Relaxed structures: Fm-3m Pt(100) on Cmme Pb2OClF(010)

4 cells of Pt(100) on 1 of Pb2OClF(010), with [01-1] along [100]; the film is strained by +3.0% and +2.9% in the plane and −5.1% along its normal. The learned potential PET-MAD placed the film on the substrate, for up to three pairs of terminations. DFT then relaxed up to 6 Å on each side of the interface, with the rest of the substrate held and the rest of the film rigid, and the same atoms of each slab alone.

The interface (6 Cl, 6 F, 6 O, 12 Pb and 24 Pt atoms), relaxed in r2SCAN+rVV10:
54
Lattice="5.7265 0 0 0 5.7346 0 0 0 43.2" pbc="T T F"
Cl 0.005 4.505 7.202
Pb 0 1.211 8.627
Pb 2.863 4.424 8.676
O 1.449 0.045 9.96
O 4.272 0.05 9.959
F 1.478 2.909 9.983
F 4.249 2.906 9.986
Pb 5.723 4.495 11.245
Pb 2.86 1.296 11.293
Cl 0 1.28 13.119
Cl 2.863 4.455 13.119
Pb 2.863 1.272 14.933
Pb 0 4.463 14.933
O 1.432 0 16.236
O 4.295 0 16.236
F 1.432 2.867 16.236
F 4.295 2.867 16.236
Pb 0 1.272 17.539
Pb 2.863 4.463 17.539
Cl 2.863 1.28 19.353
Cl 0 4.455 19.353
Pb 0.04 1.247 21.191
Pb 2.895 4.454 21.167
F 1.493 2.848 22.459
F 4.299 2.842 22.455
O 1.488 5.71 22.498
O 4.312 5.706 22.487
Pb 0.034 4.413 23.726
Pb 2.913 1.235 23.864
Cl 0.069 1.502 24.886
Pt 3.021 0.012 26.68
Pt 0.178 3.016 26.735
Pt 3.02 2.959 26.726
Pt 0.179 5.676 26.691
Pt 1.596 1.478 28.562
Pt 4.447 1.478 28.556
Pt 1.563 4.358 28.612
Pt 4.458 4.358 28.619
Pt 0.153 0.059 30.445
Pt 3.016 0.056 30.448
Pt 3.016 2.915 30.447
Pt 0.153 2.906 30.45
Pt 1.588 1.483 32.291
Pt 4.451 1.483 32.291
Pt 1.588 4.35 32.291
Pt 4.451 4.35 32.291
Pt 0.159 0.049 34.155
Pt 3.022 0.049 34.155
Pt 0.159 2.917 34.155
Pt 3.022 2.917 34.155
Pt 1.592 1.485 35.973
Pt 4.456 1.485 35.973
Pt 1.592 4.352 35.973
Pt 4.456 4.352 35.973

The slab of Cmme Pb2OClF(010) alone (6 Cl, 6 F, 6 O and 12 Pb atoms), relaxed in r2SCAN+rVV10:
30
Lattice="5.7265 0 0 0 5.7346 0 0 0 32" pbc="T T F"
Cl 0.005 4.505 6.969
Pb 0 1.211 8.393
Pb 2.863 4.424 8.443
O 1.449 0.045 9.727
O 4.272 0.05 9.725
F 1.478 2.909 9.749
F 4.249 2.906 9.753
Pb 5.723 4.495 11.011
Pb 2.86 1.296 11.059
Cl 0 1.28 12.886
Cl 2.863 4.455 12.886
Pb 2.863 1.272 14.7
Pb 0 4.463 14.7
O 1.432 0 16.002
O 4.295 0 16.002
F 1.432 2.867 16.002
F 4.295 2.867 16.002
Pb 0 1.272 17.305
Pb 2.863 4.463 17.305
Cl 2.863 1.28 19.119
Cl 0 4.455 19.119
Pb 2.86 4.439 20.927
Pb 5.723 1.247 20.982
F 1.485 2.829 22.239
F 4.236 2.83 22.239
O 1.451 5.685 22.26
O 4.27 5.685 22.26
Pb 2.86 1.315 23.542
Pb 5.724 4.534 23.59
Cl 5.723 1.234 24.986

The strained slab of Fm-3m Pt(100) alone (24 Pt atoms), relaxed in r2SCAN+rVV10:
24
Lattice="5.7265 0 0 0 5.7346 0 0 0 22.4" pbc="T T F"
Pt 0.207 0.044 6.601
Pt 3.071 0.044 6.601
Pt 0.207 2.912 6.601
Pt 3.071 2.912 6.601
Pt 1.639 1.478 8.427
Pt 4.502 1.478 8.427
Pt 1.639 4.345 8.428
Pt 4.502 4.345 8.428
Pt 0.206 0.044 10.278
Pt 3.069 0.044 10.278
Pt 0.206 2.911 10.278
Pt 3.069 2.911 10.278
Pt 1.637 1.477 12.132
Pt 4.501 1.477 12.132
Pt 1.637 4.345 12.132
Pt 4.501 4.345 12.132
Pt 0.208 0.043 13.997
Pt 3.072 0.043 13.997
Pt 0.208 2.911 13.997
Pt 3.072 2.911 13.997
Pt 1.642 1.479 15.814
Pt 4.505 1.479 15.814
Pt 1.642 4.346 15.814
Pt 4.505 4.346 15.814
